Relaxed structures: amorphous SiO2/HfO2 with an oxide layer of 50% Eu and 50% Sr

Each slab has the added oxide between SiO2 below and HfO2 above. Learned potentials melted, quenched and relaxed it. DFT then relaxed only its middle, for up to 12 steps.

A slab (Eu4Hf24O106Si24Sr4), relaxed in r2SCAN:
162
Lattice="10.5 0 0 0 10.5 0 0 0 29" pbc="T T F"
O 5.556 5.339 5.18
O 2.915 6.08 5.207
O 3.831 10.454 5.22
O 4.749 7.971 5.301
O 6.627 9.704 5.324
O 1.243 9.675 5.455
O 7.293 3.114 5.733
Si 4.431 6.442 5.686
O 9.223 9.119 5.723
O 1.045 4.351 5.841
O 0.517 7.113 5.839
Si 5.069 9.499 5.76
Si 2.395 0.167 6.018
O 1.891 1.73 6.073
O 9.864 2.401 6.144
Si 1.555 5.878 6.097
Si 6.113 4.17 6.179
Si 0.204 8.68 6.231
Si 7.862 9.688 6.401
Si 0.844 2.901 6.577
Si 8.362 2.306 6.71
O 4.822 3.277 6.651
O 8.015 0.734 6.889
O 4.457 6.346 7.3
O 5.171 9.845 7.359
O 6.718 4.893 7.518
O 2.683 10.059 7.505
O 7.599 8.615 7.616
O 1.917 5.953 7.678
O 0.293 8.938 7.838
Si 4.509 2.993 8.231
O 8.348 3.036 8.181
O 0.941 3.118 8.191
Si 4.021 10.445 8.34
O 3.85 1.557 8.43
Si 3.371 5.82 8.363
Si 7.117 3.914 8.761
O 3.652 4.265 8.78
O 5.875 2.935 9.083
Si 7.523 8.595 9.255
Si 1.066 2.397 9.622
O 3.434 6.903 9.563
O 8.06 7.099 9.569
O 1.342 0.815 9.714
Sr 0.123 7.481 9.659
O 6.057 8.997 9.872
O 3.752 10.024 9.856
O 7.698 4.554 10.061
O 8.535 9.55 10.189
Si 2.328 10.319 10.625
O 0.902 3.299 10.841
Si 7.984 5.959 10.809
O 1.933 8.744 10.859
Si 3.025 7.426 11.061
O 9.49 5.904 11.358
Si 5.55 9.252 11.423
O 6.684 6.273 11.632
O 2.207 6.259 11.717
O 4.393 8.084 11.792
Si 8.451 9.649 11.849
O 5.066 0.183 11.998
O 2.538 0.644 11.963
O 6.961 9.063 12.267
O 8.716 0.645 12.404
O 9.596 8.653 12.421
Eu 0.626 4.789 12.621
Si 3.883 0.946 12.881
O 4.194 2.559 12.857
O 9.335 3.051 13.642
Eu 5.853 6.597 13.577
Si 9.68 7.626 13.719
Si 9.158 1.454 13.788
O 0.461 6.71 13.782
O 2 3.613 13.95
O 8.221 6.919 13.886
Si 3.618 3.61 14.032
O 4.238 5.12 14.067
O 3.676 0.378 14.345
O 10.399 0.724 14.546
O 8.011 1.167 14.989
O 9.662 8.44 15.146
O 6.769 5.318 15.195
O 4.088 2.995 15.461
O 5.9 7.894 15.477
Eu 8.218 3.717 15.629
Sr 5.551 0.951 15.917
Sr 1.811 1.798 15.883
Hf 7.908 7.104 15.915
Sr 2.162 8.29 16.029
Hf 9.32 10.227 16.104
Eu 4.928 4.891 16.544
O 9.266 5.743 16.509
O 7.817 8.956 16.827
O 0.691 10.062 16.867
O 6.602 3.071 17.079
O 9.743 3.211 17.134
O 4 9.65 17.058
O 4.004 6.891 17.445
O 1.723 3.725 17.494
O 6.651 6.432 17.517
Hf 5.654 8.345 17.509
Hf 0.3 5.104 17.708
O 1.355 6.764 17.776
O 9.039 0.549 17.912
O 4.246 3.403 18.14
O 6.015 10.284 18.243
O 2.325 1.125 18.638
Hf 9.089 2.78 18.936
Hf 0.633 10.271 18.899
Hf 3.885 10.299 18.963
Hf 6.024 3.09 19.064
O 7.762 4.322 19.143
Hf 2.88 7 19.13
O 2.186 8.995 19.106
Hf 2.616 3.223 19.183
O 7.158 8.186 19.24
Hf 7.799 10.082 19.273
Hf 7.089 6.171 19.434
O 7.5 1.668 19.537
O 10.191 4.662 19.494
O 5.407 5.107 19.635
O 4.566 8.384 19.563
O 9.771 8.982 19.57
O 4.717 1.55 19.713
O 10.437 1.557 19.722
O 2.614 5.12 19.661
O 1.045 3.254 21.239
O 6.295 3.254 21.237
O 1.046 6.754 21.241
O 6.296 6.756 21.239
O 1.049 10.249 21.244
O 6.297 10.252 21.239
O 3.768 3.262 21.433
O 9.018 3.253 21.431
O 3.767 6.765 21.435
O 9.019 6.757 21.435
O 3.768 10.26 21.434
O 9.02 10.254 21.434
Hf 4.883 1.51 21.72
Hf 10.134 1.505 21.721
Hf 4.883 5.013 21.721
Hf 10.133 5.005 21.721
Hf 4.886 8.511 21.723
Hf 10.137 8.506 21.726
Hf 2.298 3.26 22.823
Hf 7.546 3.253 22.821
Hf 2.298 6.761 22.827
Hf 7.548 6.755 22.824
Hf 2.301 10.258 22.828
Hf 7.549 10.254 22.824
O 1.002 1.51 23.196
O 3.444 1.512 23.245
O 6.251 1.508 23.195
O 8.693 1.504 23.246
O 1.002 5.011 23.197
O 3.444 5.012 23.247
O 6.252 5.009 23.195
O 8.693 5.003 23.244
O 1.007 8.505 23.202
O 6.256 8.506 23.197
O 3.45 8.513 23.254
O 8.698 8.506 23.252

A slab (Eu4Hf24O106Si24Sr4), relaxed in r2SCAN:
162
Lattice="10.5 0 0 0 10.5 0 0 0 29" pbc="T T F"
O 7.792 6.409 5.141
O 5.131 6.697 5.249
O 9.318 0.576 5.254
O 4.4 3.028 5.331
O 6.5 4.325 5.293
O 0.735 9.336 5.278
O 9.634 3.344 5.424
O 1.735 3.892 5.516
O 2.828 7.731 5.538
O 7.236 1.981 5.579
O 10.344 5.91 5.632
Si 6.416 5.857 5.715
Si 8.843 1.992 5.914
Si 5.953 2.95 5.895
O 9.013 8.357 5.894
Si 0.259 4.372 6.035
Si 9.833 9.723 5.99
Si 9.035 6.769 6.096
Si 2.049 9.017 6.135
Si 3.193 3.701 6.244
O 2.794 10.474 6.243
Si 3.943 6.858 6.351
O 3.531 5.275 6.725
O 6.294 5.914 7.344
O 3.059 2.506 7.366
O 9.304 1.963 7.483
O 5.747 2.725 7.484
Si 2.815 0.906 7.596
O 4.352 7.884 7.587
O 1.593 8.544 7.618
O 9.842 10.011 7.59
O 0.318 4.396 7.662
O 8.743 6.346 7.669
Si 10.226 0.905 8.317
O 1.346 0.961 8.286
Si 7.461 5.685 8.446
O 3.918 0.04 8.481
O 7.516 4.09 8.763
Si 4.263 8.96 8.836
Si 6.195 3.138 8.967
O 1.345 6.466 9.047
Si 0.849 4.94 9.104
Si 1.562 8.048 9.15
O 2.153 4.06 9.538
O 4.89 3.896 9.612
O 5.68 8.957 9.604
O 3.032 8.413 9.773
O 9.82 0.739 9.856
O 6.61 1.878 9.858
O 7.084 6.361 9.852
O 0.409 8.762 10.009
O 8.316 9.079 10.22
O 10.206 4.85 10.258
Si 3.481 3.896 10.419
Si 9.755 9.771 10.575
Si 6.79 9.112 10.775
O 3.36 2.547 11.336
Si 6.92 1.542 11.434
O 3.537 5.152 11.495
Si 7.099 6.369 11.469
O 6.575 10.456 11.609
Si 10.03 5.315 11.829
O 6.621 7.876 11.843
O 8.328 1.999 11.936
O 8.574 6.053 12.004
O 10.025 10.014 12.129
O 6.083 5.342 12.21
O 5.789 2.266 12.322
O 0.615 6.419 12.312
Si 4.24 2.265 12.698
Si 4.577 5.179 12.764
O 10.235 4.108 12.872
Eu 10.054 1.754 13.211
O 3.781 0.989 13.538
O 4.224 3.735 13.525
Eu 0.157 8.318 13.556
Eu 1.726 4.986 13.94
O 4.117 6.169 13.918
O 1.544 2.663 14.024
O 0.898 10.366 14.476
O 1.554 7.156 14.849
O 9.051 8.879 14.938
Hf 2.363 1.203 14.998
Sr 3.676 8.288 15.011
O 9.198 1.593 15.274
O 3.685 2.451 16.127
O 2.026 4.602 16.148
Hf 9.825 10.353 16.057
Sr 4.632 4.799 16.214
O 8.958 6.057 16.331
O 3.402 10.336 16.343
Eu 7.666 7.724 16.367
Sr 8.841 3.696 16.741
O 5.231 7.332 16.713
O 1.181 1.429 16.755
Sr 0.769 6.691 17.14
O 0.679 9.198 17.068
Hf 4.726 1.181 17.362
O 8.422 9.7 17.377
Hf 2.074 3.159 17.553
O 6.24 2.429 17.796
O 5.696 9.968 17.96
Hf 2.002 10.272 18.032
O 0.308 4.006 18.185
O 3.637 4.208 18.278
O 3.239 1.434 18.548
O 7.31 7.637 18.618
Hf 4.883 8.106 18.621
O 3.027 8.692 18.692
O 7.399 4.648 18.799
Hf 7.433 9.684 19.165
O 0.694 0.611 19.327
O 8.025 1.112 19.376
Hf 7.011 2.912 19.595
O 1.847 6.006 19.58
O 5.086 6.321 19.625
Hf 0.291 4.819 20.009
Hf 3.573 4.993 20.032
Hf 7.304 6.242 19.99
O 9.232 6.06 20.129
O 5.81 8.891 20.3
O 9.125 3.138 20.427
Hf 9.761 0.919 20.458
O 1.957 3.634 20.475
O 5.377 3.615 20.455
O 8.993 9.489 20.45
O 0.221 2.029 22.033
O 3.719 2.03 22.033
O 7.22 2.031 22.034
O 0.221 7.281 22.025
O 3.722 7.282 22.025
O 7.223 7.282 22.026
O 0.222 4.556 22.223
O 3.718 4.556 22.22
O 7.22 4.558 22.222
O 0.221 9.808 22.222
O 3.726 9.809 22.221
O 7.224 9.81 22.219
Hf 1.969 3.439 22.515
Hf 5.469 3.442 22.512
Hf 8.97 3.441 22.514
Hf 1.974 8.693 22.505
Hf 5.474 8.693 22.506
Hf 8.972 8.693 22.508
Hf 0.222 0.776 23.616
Hf 3.724 0.777 23.615
Hf 7.223 0.777 23.616
Hf 0.223 6.029 23.61
Hf 3.72 6.029 23.608
Hf 7.221 6.03 23.61
O 1.969 2.07 23.991
O 5.467 2.074 23.988
O 8.973 2.072 23.988
O 1.972 4.88 24.04
O 5.469 4.884 24.034
O 8.97 4.882 24.037
O 1.97 7.322 23.978
O 5.471 7.325 23.98
O 8.974 7.323 23.982
O 1.974 10.127 24.035
O 5.476 10.13 24.037
O 8.97 10.128 24.04

A slab (Eu4Hf24O106Si24Sr4), relaxed in r2SCAN:
162
Lattice="10.5 0 0 0 10.5 0 0 0 29" pbc="T T F"
O 3.676 7.601 5.127
O 5.307 5.463 5.342
O 3.082 10.198 5.261
O 2.122 2.226 5.423
O 2.661 4.949 5.417
O 0.123 4.007 5.619
O 5.762 9.239 5.634
Si 3.829 6.07 5.724
Si 4.127 9.036 5.806
O 0.396 0.261 5.851
O 7.866 4.524 5.876
O 7.292 7.121 5.867
O 8.358 9.813 5.931
Si 1.979 0.696 5.999
O 8.884 2.026 5.977
Si 1.704 3.715 5.98
Si 6.698 5.622 6.223
Si 9.169 3.607 6.301
Si 7.172 8.71 6.3
Si 9.377 0.523 6.429
O 3.804 6.419 7.307
O 4.008 9.13 7.423
O 2.336 0.606 7.594
O 1.901 3.538 7.583
O 6.119 5.39 7.775
O 9.402 3.874 7.886
O 7.287 8.563 7.934
O 9.405 0.626 8.056
O 8.967 6.445 8.17
Si 3.455 10.267 8.418
Si 4.685 5.792 8.498
Si 9.754 5.168 8.791
O 0.86 5.498 8.843
Si 8.414 7.812 8.844
O 4.608 0.813 8.941
Si 2.01 4.36 8.943
O 3.634 4.602 9.026
O 7.231 0.36 9.122
Si 8.801 0.11 9.415
O 9.317 9.034 9.42
O 2.769 9.549 9.683
Si 5.868 0.241 9.917
O 4.889 6.42 9.993
O 7.579 7.363 10.167
O 1.718 3.498 10.283
O 9.294 4.961 10.303
O 5.65 9.171 10.345
O 6.531 3.331 10.613
O 9.177 0.976 10.701
Sr 4.19 2.659 10.733
Si 6.809 8.311 11.213
Si 2.322 9.801 11.239
O 0.809 10.32 11.21
O 5.804 1.034 11.274
Si 4.938 6.226 11.62
O 3.305 0.358 11.926
Si 10.26 0.817 11.908
Si 1.346 3.569 11.907
Si 9.356 5.295 11.906
O 2.263 8.391 12.034
Si 6.773 3.647 12.121
O 0.44 2.276 12.203
O 5.856 7.408 12.177
O 0.377 4.782 12.345
O 5.583 4.88 12.27
O 7.399 9.344 12.266
O 9.089 6.742 12.403
O 3.55 6.249 12.475
O 8.275 4.176 12.552
O 2.752 3.541 12.662
Eu 5.222 10.217 12.888
O 9.69 0.422 13.319
Si 2.833 7.54 13.291
O 6.249 2.755 13.46
O 4.052 8.422 13.943
Sr 9.237 8.591 13.852
Eu 4.279 4.305 14.155
O 1.754 7.005 14.331
Sr 9.337 2.72 14.381
O 5.659 10.28 15.088
O 9.484 5.033 15.309
O 5.039 6.183 15.319
O 4.19 2.414 15.423
Hf 5.561 8.148 15.394
O 8.017 0.888 15.491
O 7.454 7.503 15.453
Hf 6.146 1.745 15.563
O 3.027 4.754 15.938
Eu 1.003 5.75 16.042
O 6.992 3.736 16.116
O 10.055 9.516 16.12
Hf 8.006 5.752 16.329
Si 9.184 0.351 16.475
O 10.034 1.704 16.769
Hf 3.148 2.936 17.112
Hf 4.205 6.014 17.214
O 4.847 8.087 17.164
O 1.243 3.653 17.431
O 9.488 6.841 17.377
O 5.909 1.74 17.487
O 2.308 6.629 17.624
O 6.275 5.747 17.831
O 8.582 10.17 17.876
O 8.622 4.612 18.047
O 4.469 4.048 18.08
Hf 10.057 8.639 18.096
O 3.182 1.35 18.225
Hf 6.642 3.545 18.156
O 1.484 9.011 18.16
Hf 10.049 3.077 18.395
Sr 5.143 10.172 18.675
O 8.066 2.28 18.883
O 4.083 6.6 19.366
Hf 2.268 7.566 19.406
Eu 1.719 0.363 19.459
O 10.455 1.652 19.627
Hf 9.21 5.92 19.602
O 0.279 7.124 19.58
Hf 8.597 0.537 19.741
O 7.665 7.198 19.699
Hf 5.991 6.263 19.819
O 10.152 9.618 19.957
O 10.324 4.318 20.053
O 6.823 4.459 20.073
O 3.287 9.225 20.084
O 7.04 9.907 20.136
O 1.758 0.354 21.727
O 5.258 0.357 21.722
O 8.749 0.356 21.724
O 1.76 5.606 21.732
O 5.262 5.609 21.734
O 8.751 5.607 21.735
O 1.762 3.077 21.921
O 5.259 3.08 21.926
O 8.757 3.081 21.924
O 1.761 8.327 21.923
O 5.263 8.327 21.926
O 8.76 8.327 21.923
Hf 0.01 4.194 22.212
Hf 3.511 4.194 22.214
Hf 7.008 4.197 22.217
Hf 0.009 9.442 22.209
Hf 3.513 9.441 22.207
Hf 7.01 9.443 22.207
Hf 1.76 1.605 23.311
Hf 5.258 1.603 23.31
Hf 8.756 1.606 23.309
Hf 1.761 6.857 23.315
Hf 5.262 6.856 23.32
Hf 8.759 6.857 23.319
O 0.002 0.309 23.68
O 3.512 0.307 23.68
O 7.005 0.31 23.681
O 3.507 2.749 23.74
O 0.011 2.75 23.733
O 7.008 2.752 23.74
O 0.011 5.56 23.687
O 3.51 5.559 23.689
O 7.007 5.56 23.697
O 0.011 8.003 23.738
O 3.511 8.002 23.738
O 7.013 8.005 23.742

A slab (Eu4Hf24O106Si24Sr4), relaxed in r2SCAN:
162
Lattice="10.5 0 0 0 10.5 0 0 0 29" pbc="T T F"
O 2.317 4.683 5.071
O 10.159 4.002 5.233
O 4.77 3.497 5.264
O 4.715 6.122 5.342
O 7.372 3.883 5.623
Si 3.841 4.795 5.663
O 1.594 2.268 5.845
Si 1.159 3.825 5.859
O 6.919 7.622 5.875
O 6.469 1.469 6.097
Si 6.066 3.047 6.147
O 2.811 0.039 6.217
Si 8.874 3.632 6.185
O 8.157 9.908 6.218
Si 5.41 7.195 6.351
O 4.389 8.449 6.42
O 8.982 2.022 6.478
O 9.612 7.793 6.632
Si 7.846 0.887 6.774
Si 8.081 8.376 6.759
Si 2.26 1.358 6.994
Si 3.17 9.232 7.11
O 3.602 4.779 7.262
O 1.856 8.238 7.277
O 1.033 4.197 7.446
O 8.996 4.578 7.508
O 5.712 3.369 7.719
O 3.384 2.216 7.806
Si 0.318 7.854 7.753
O 5.585 6.609 7.867
O 1.217 0.791 8.096
Si 4.162 3.597 8.205
O 7.567 8.204 8.318
O 7.768 0.681 8.36
Si 10.361 4.846 8.36
O 0.245 6.421 8.526
O 3.718 9.927 8.487
O 10.392 9.069 8.729
Si 6.752 6.946 8.99
Si 0.477 10.47 9.24
O 7.574 5.635 9.503
O 3.973 3.976 9.72
Si 8.212 1.327 9.8
O 9.86 0.915 9.949
O 7.995 2.945 9.862
O 10.009 4.427 9.872
Si 3.218 9.579 10.025
Si 8.406 4.465 10.349
O 6.085 7.627 10.291
O 1.645 9.973 10.252
O 3.524 8.025 10.424
O 7.587 0.711 11.124
Si 4.797 7.347 11.207
Si 4.295 4.171 11.291
O 3.811 10.464 11.266
O 4.718 5.766 11.5
O 5.469 3.224 11.796
O 8.346 4.799 11.92
O 2.962 4.034 12.158
Sr 9.978 1.147 12.607
Eu 6.1 1.233 12.703
O 5.022 8.018 12.656
Si 2.848 10.491 12.653
O 2.051 1.36 12.768
O 1.868 9.241 13.018
O 0.229 3.414 13.583
O 4.145 10.362 13.675
Hf 2.124 3.25 13.755
Eu 9.523 5.25 13.776
O 8.081 1.38 13.98
Sr 6.107 5.073 13.967
Si 5.084 8.954 13.985
O 9.923 9.608 14.037
O 0.727 7.071 14.119
Si 0.741 8.71 14.168
O 6.482 9.686 14.176
O 5.925 2.673 14.405
O 8.044 6.589 14.873
Si 7.417 2.469 15.043
O 8.158 3.894 14.964
O 2.721 4.76 15.076
O 4.312 8.2 15.167
O 2.732 2.208 15.294
O 1.475 8.981 15.639
Eu 2.601 6.887 15.675
Eu 8.257 10.076 15.705
Sr 3.416 0.102 16.107
O 5.274 4.888 16.273
O 7.384 1.545 16.384
Si 8.104 7.147 16.382
Hf 3.687 3.518 16.551
O 9.499 8.02 16.621
O 6.898 8.219 16.662
O 4.777 1.957 16.852
O 10.164 0.321 17.217
O 7.919 6.053 17.579
Hf 0.599 9.009 17.63
O 2.052 7.317 17.816
O 2.155 2.996 17.899
Hf 6.163 5.058 18.063
O 4.802 10.098 18.054
O 7.368 10.232 18.139
O 1.999 10.425 18.149
Hf 6.069 1.369 18.198
O 6.97 3.206 18.24
Hf 0.548 1.759 18.427
O 4.385 4.163 18.544
O 9.976 3.505 18.621
O 5.037 6.715 18.552
Hf 5.986 8.553 18.555
O 9.926 8.796 19.223
O 4.423 1.596 19.611
Sr 9.416 6.423 19.597
Hf 3.151 7.003 19.612
Hf 8.363 3.11 19.689
Hf 3.115 3.241 19.698
Hf 8.584 10.162 19.725
Hf 3.361 10.32 19.669
O 9.687 1.33 19.814
O 4.442 8.614 19.957
O 7.173 1.431 20.124
O 1.861 1.584 20.122
O 7.391 4.919 20.076
O 2.239 5.131 20.121
O 7.244 8.563 20.118
O 1.984 8.54 20.164
O 3.181 3.274 21.78
O 8.432 3.272 21.784
O 3.177 6.782 21.778
O 8.429 6.771 21.783
O 3.183 10.273 21.776
O 8.435 10.266 21.784
O 0.656 3.275 21.972
O 5.909 3.273 21.978
O 0.653 6.775 21.972
O 5.904 6.773 21.975
O 0.658 10.274 21.971
O 5.909 10.273 21.977
Hf 1.774 1.524 22.262
Hf 7.024 1.522 22.27
Hf 1.77 5.026 22.263
Hf 7.021 5.025 22.268
Hf 1.773 8.524 22.26
Hf 7.022 8.523 22.268
Hf 4.437 3.272 23.365
Hf 9.688 3.272 23.365
Hf 4.434 6.774 23.363
Hf 9.686 6.773 23.364
Hf 4.436 10.271 23.362
Hf 9.691 10.27 23.364
O 3.145 1.525 23.733
O 8.398 1.524 23.739
O 3.141 5.028 23.734
O 8.395 5.025 23.738
O 3.144 8.529 23.734
O 8.395 8.522 23.741
O 0.338 1.521 23.785
O 5.585 1.522 23.79
O 0.335 5.024 23.787
O 5.582 5.023 23.791
O 0.337 8.523 23.787
O 5.584 8.521 23.79

A slab (Eu4Hf24O106Si24Sr4), relaxed in r2SCAN:
162
Lattice="10.5 0 0 0 10.5 0 0 0 29" pbc="T T F"
O 1.498 8.148 5.096
O 4.139 8.991 5.226
O 9.318 9.075 5.198
O 3.448 6.298 5.516
O 6.758 9.815 5.465
Si 2.994 7.885 5.699
Si 0.307 8.926 5.887
O 0.81 10.486 5.99
Si 8.231 9.89 6.124
Si 5.265 9.789 6.152
O 5.073 0.924 6.326
O 8.931 0.849 6.515
O 4.364 3.748 6.556
O 0.397 2.699 6.768
Si 3.603 5.219 6.776
Si 0.012 1.104 6.878
Si 4.455 2.186 7.163
O 2.082 4.79 7.207
O 2.825 8.132 7.306
O 10.45 8.149 7.305
O 2.952 1.601 7.361
O 5.263 8.869 7.529
O 8.076 9.159 7.557
Si 1.056 3.74 7.877
O 4.382 6.175 7.884
O 8.307 6.559 7.976
Si 9.045 8.014 8.135
Si 4.171 7.804 8.165
O 0.596 0.721 8.377
O 5.297 2.321 8.562
Si 2.056 1.378 8.695
O 6.665 4.502 8.677
O 10.365 4.466 8.683
O 1.805 2.935 9.127
Si 7.535 5.758 9.179
Si 5.799 3.452 9.633
O 2.853 0.479 9.734
O 3.974 8.08 9.715
O 9.33 8.403 9.693
O 6.657 6.888 9.975
Si 10.107 4.713 10.292
O 8.577 5.265 10.322
O 7.681 0.024 10.472
O 4.676 4.125 10.499
O 6.819 2.528 10.571
O 0.549 5.902 10.877
Si 8.762 9.386 10.901
O 5.088 0.549 11.164
Si 6.629 1.059 11.183
Si 3.455 0.487 11.254
O 10.268 3.501 11.329
Si 3.924 8.038 11.332
Sr 2.632 4.2 11.629
Si 6.773 7.226 11.56
O 10.115 9.871 11.606
Eu 0.928 7.885 11.681
O 3.113 9.426 11.757
O 2.977 6.876 11.855
O 5.436 8.13 11.906
O 7.955 8.331 11.872
O 2.692 1.574 12.102
O 6.899 5.998 12.544
Sr 0.316 1.55 12.612
O 7.05 0.999 12.784
Sr 9.27 4.848 13.418
O 10.469 7.612 13.584
O 7.061 3.505 13.793
O 3.804 3.887 13.924
Si 7.458 2.004 14.015
O 1.186 3.552 13.993
Eu 5.576 5.175 14.136
Sr 6.297 9.166 14.235
O 9.064 1.947 14.361
O 4.76 7.229 14.478
O 8.133 7.37 14.65
Si 9.523 8.241 14.713
O 9.163 9.821 14.747
Si 2.53 3.57 14.861
O 2.159 7.363 15.196
O 3.773 9.552 15.23
O 6.899 1.175 15.384
Si 3.652 7.919 15.403
O 9.773 5.482 15.815
O 2.768 2.342 15.988
Hf 8.711 0.786 16.101
O 2.508 4.745 16.061
O 6.683 5.154 16.149
Hf 1.032 6.223 16.344
O 10.064 7.982 16.263
Hf 8.048 6.511 16.481
O 6.615 8.213 16.57
Eu 3.083 0.267 16.913
O 4.035 7.683 17.004
O 8.968 2.394 17.234
Si 5.426 8.279 17.651
Hf 2.94 3.594 17.837
O 8.725 10.2 17.843
Eu 6.575 3.659 17.93
O 1.199 7.308 18.015
O 4.994 9.849 18.017
O 1.093 10.126 17.951
O 4.596 4.703 18.059
O 1.126 4.804 18.071
O 8.52 4.807 18.159
O 4.19 1.962 18.263
O 8.439 7.4 18.286
Hf 10.151 8.573 18.363
O 1.458 2.321 18.533
Hf 10.123 3.408 18.517
O 5.764 7.372 18.951
O 6.731 1.803 19.242
Hf 5 0.604 19.599
Hf 8.247 0.57 19.642
Hf 1.134 0.685 19.663
Hf 4.64 5.92 19.698
Hf 8.478 6.025 19.742
Hf 1.426 6.131 19.717
O 9.819 1.895 19.807
O 3.09 7.117 19.923
O 3.042 0.019 20.003
O 10.18 7.216 20.001
O 2.946 4.526 20.051
O 6.586 4.902 20.053
O 10.059 9.843 20.108
O 10.028 4.647 20.179
O 6.62 9.94 20.205
O 1.308 0.582 21.788
O 4.793 0.574 21.783
O 8.312 0.576 21.788
O 1.309 5.831 21.783
O 4.809 5.827 21.786
O 8.291 5.83 21.788
O 1.303 3.308 21.985
O 4.802 3.298 21.969
O 8.297 3.304 21.975
O 1.308 8.554 21.975
O 4.806 8.55 21.977
O 8.309 8.554 21.985
Hf 3.055 4.421 22.267
Hf 6.548 4.423 22.27
Hf 10.05 4.419 22.268
Hf 3.056 9.672 22.268
Hf 6.555 9.665 22.267
Hf 10.059 9.673 22.274
Hf 1.304 1.835 23.372
Hf 4.8 1.834 23.364
Hf 8.3 1.837 23.366
Hf 1.307 7.087 23.366
Hf 4.805 7.083 23.37
Hf 8.304 7.083 23.372
O 3.051 0.543 23.744
O 6.55 0.543 23.73
O 10.057 0.545 23.745
O 3.057 5.794 23.738
O 6.55 5.791 23.748
O 10.053 5.794 23.734
O 3.057 2.986 23.795
O 6.547 2.984 23.795
O 10.046 2.984 23.794
O 3.055 8.236 23.796
O 6.554 8.233 23.797
O 10.06 8.234 23.797

A slab (Eu4Hf24O106Si24Sr4), relaxed in r2SCAN:
162
Lattice="10.5 0 0 0 10.5 0 0 0 29" pbc="T T F"
O 9.98 6.447 5.12
O 8.835 9.25 5.141
O 8.344 1.584 5.548
O 1.002 4.284 5.467
Si 9.176 7.733 5.759
O 4.013 0.08 5.922
O 3.7 4.014 5.884
O 8.813 4.104 5.862
O 5.351 8.254 5.915
O 2.123 1.965 5.987
Si 10.143 5.045 5.961
O 7.734 7.048 5.951
Si 8.335 0.041 6.07
O 6.27 3.27 6.132
Si 2.203 3.553 6.292
O 1.362 9.98 6.346
Si 7.845 2.907 6.383
O 6.756 10.362 6.409
O 5.545 5.747 6.502
Si 5.262 9.753 6.538
Si 2.582 0.539 6.574
Si 6.294 7.138 6.632
Si 5.084 4.227 6.7
O 10.095 8.07 7.056
O 9.394 0.018 7.325
Si 0.196 9.522 7.411
O 10.331 5.324 7.563
O 1.98 3.914 7.88
O 7.871 2.614 7.998
O 4.989 9.603 8.125
O 2.798 0.661 8.174
O 6.611 7.559 8.179
O 4.756 4.007 8.27
Si 0.583 4.335 8.61
O 10.26 2.956 8.783
O 0.914 9.46 8.86
Si 5.865 8.65 9.121
Si 8.841 2.347 9.248
Si 1.963 0.138 9.488
O 8.92 0.801 9.708
O 7.084 9.383 9.849
Si 4.701 4.042 9.879
O 0.886 5.169 9.942
O 4.877 7.929 10.182
O 1.151 1.303 10.287
O 3.189 4.104 10.405
O 5.499 5.388 10.368
O 8.153 3.158 10.494
O 5.504 2.814 10.576
O 2.972 10.067 10.639
Si 8.053 10.345 10.693
Si 4.826 6.628 11.135
Si 1.95 4.932 11.203
O 7.04 0.892 11.449
Si 6.878 2.541 11.394
O 3.316 6.214 11.622
Si 0.974 1.903 11.828
O 8.909 9.526 11.789
O 1.369 3.506 11.934
O 1.052 5.955 12.264
Si 2.812 10.14 12.279
O 10.014 1.817 12.466
O 5.688 7.003 12.479
Eu 10.35 7.917 12.506
O 2.023 0.996 12.68
Sr 9.393 4.193 12.713
O 2.012 8.792 12.699
O 7.128 3.013 12.879
O 4.188 10.281 13.149
O 8.833 6.617 13.476
Sr 8.044 0.781 13.721
Eu 2.59 6.824 13.78
Si 5.439 6.931 14.07
O 4.57 5.664 14.519
O 4.436 8.171 14.505
O 0.681 7.566 14.62
Si 4.638 9.832 14.659
O 0.264 4.583 14.825
Si 8.108 6.316 14.866
O 7.645 4.782 14.972
O 6.741 7.205 14.979
O 6.148 10.237 15.016
O 8.99 2.182 15.53
Sr 3.761 3.577 15.741
O 1.859 2.141 15.782
O 5.871 2.52 15.918
Hf 0.413 6.204 15.984
O 3.767 10.278 15.959
Hf 0.197 3.02 16.07
O 8.935 6.598 16.235
Hf 7.513 3.323 16.308
O 2.344 5.783 16.284
Eu 5.756 0.602 17.215
Sr 5.689 6.352 17.263
Eu 2.122 0.528 17.425
O 10.333 4.501 17.45
O 0.163 9.778 17.793
O 7.638 9.94 17.831
O 3.869 1.875 17.936
O 0.227 1.97 17.931
O 7.676 2.015 17.939
O 7.371 4.589 17.959
O 0.51 6.96 18.003
O 3.792 7.566 17.96
O 4.128 4.715 18.207
Hf 2.522 6.067 18.315
O 7.546 7.286 18.272
Hf 9.19 0.503 18.407
Hf 9.054 6.011 18.454
O 5.474 9.84 19.176
O 2.26 9.696 19.327
Hf 3.752 3.132 19.449
O 1.952 4.474 19.42
Hf 0.388 3.28 19.54
Hf 0.473 8.589 19.471
Hf 7.264 8.736 19.521
Hf 7.544 3.239 19.555
Hf 3.961 8.637 19.625
O 9.189 4.5 19.805
O 9.188 9.731 19.903
O 9.136 1.957 20.017
O 2.067 2.053 20.018
O 5.678 2.528 19.954
O 2.181 7.236 20.027
O 9.37 7.217 20.03
O 5.649 7.417 20.088
O 0.413 3.236 21.653
O 3.912 3.234 21.657
O 7.416 3.239 21.659
O 0.418 8.485 21.666
O 3.927 8.488 21.664
O 7.423 8.49 21.669
O 0.418 0.711 21.848
O 3.918 0.712 21.854
O 7.419 0.716 21.86
O 0.418 5.964 21.852
O 3.918 5.965 21.851
O 7.418 5.966 21.859
Hf 2.167 1.83 22.138
Hf 5.667 1.83 22.145
Hf 9.169 1.831 22.141
Hf 2.169 7.081 22.146
Hf 5.67 7.082 22.151
Hf 9.17 7.084 22.151
Hf 0.416 4.494 23.236
Hf 3.914 4.495 23.238
Hf 7.417 4.495 23.243
Hf 0.42 9.748 23.244
Hf 3.919 9.746 23.246
Hf 7.42 9.748 23.25
O 2.165 3.205 23.607
O 5.665 3.205 23.612
O 9.167 3.206 23.61
O 2.172 8.456 23.615
O 5.67 8.458 23.62
O 9.17 8.457 23.623
O 2.166 0.398 23.669
O 5.666 0.398 23.674
O 9.173 0.399 23.671
O 2.167 5.644 23.667
O 5.664 5.644 23.674
O 9.169 5.645 23.671
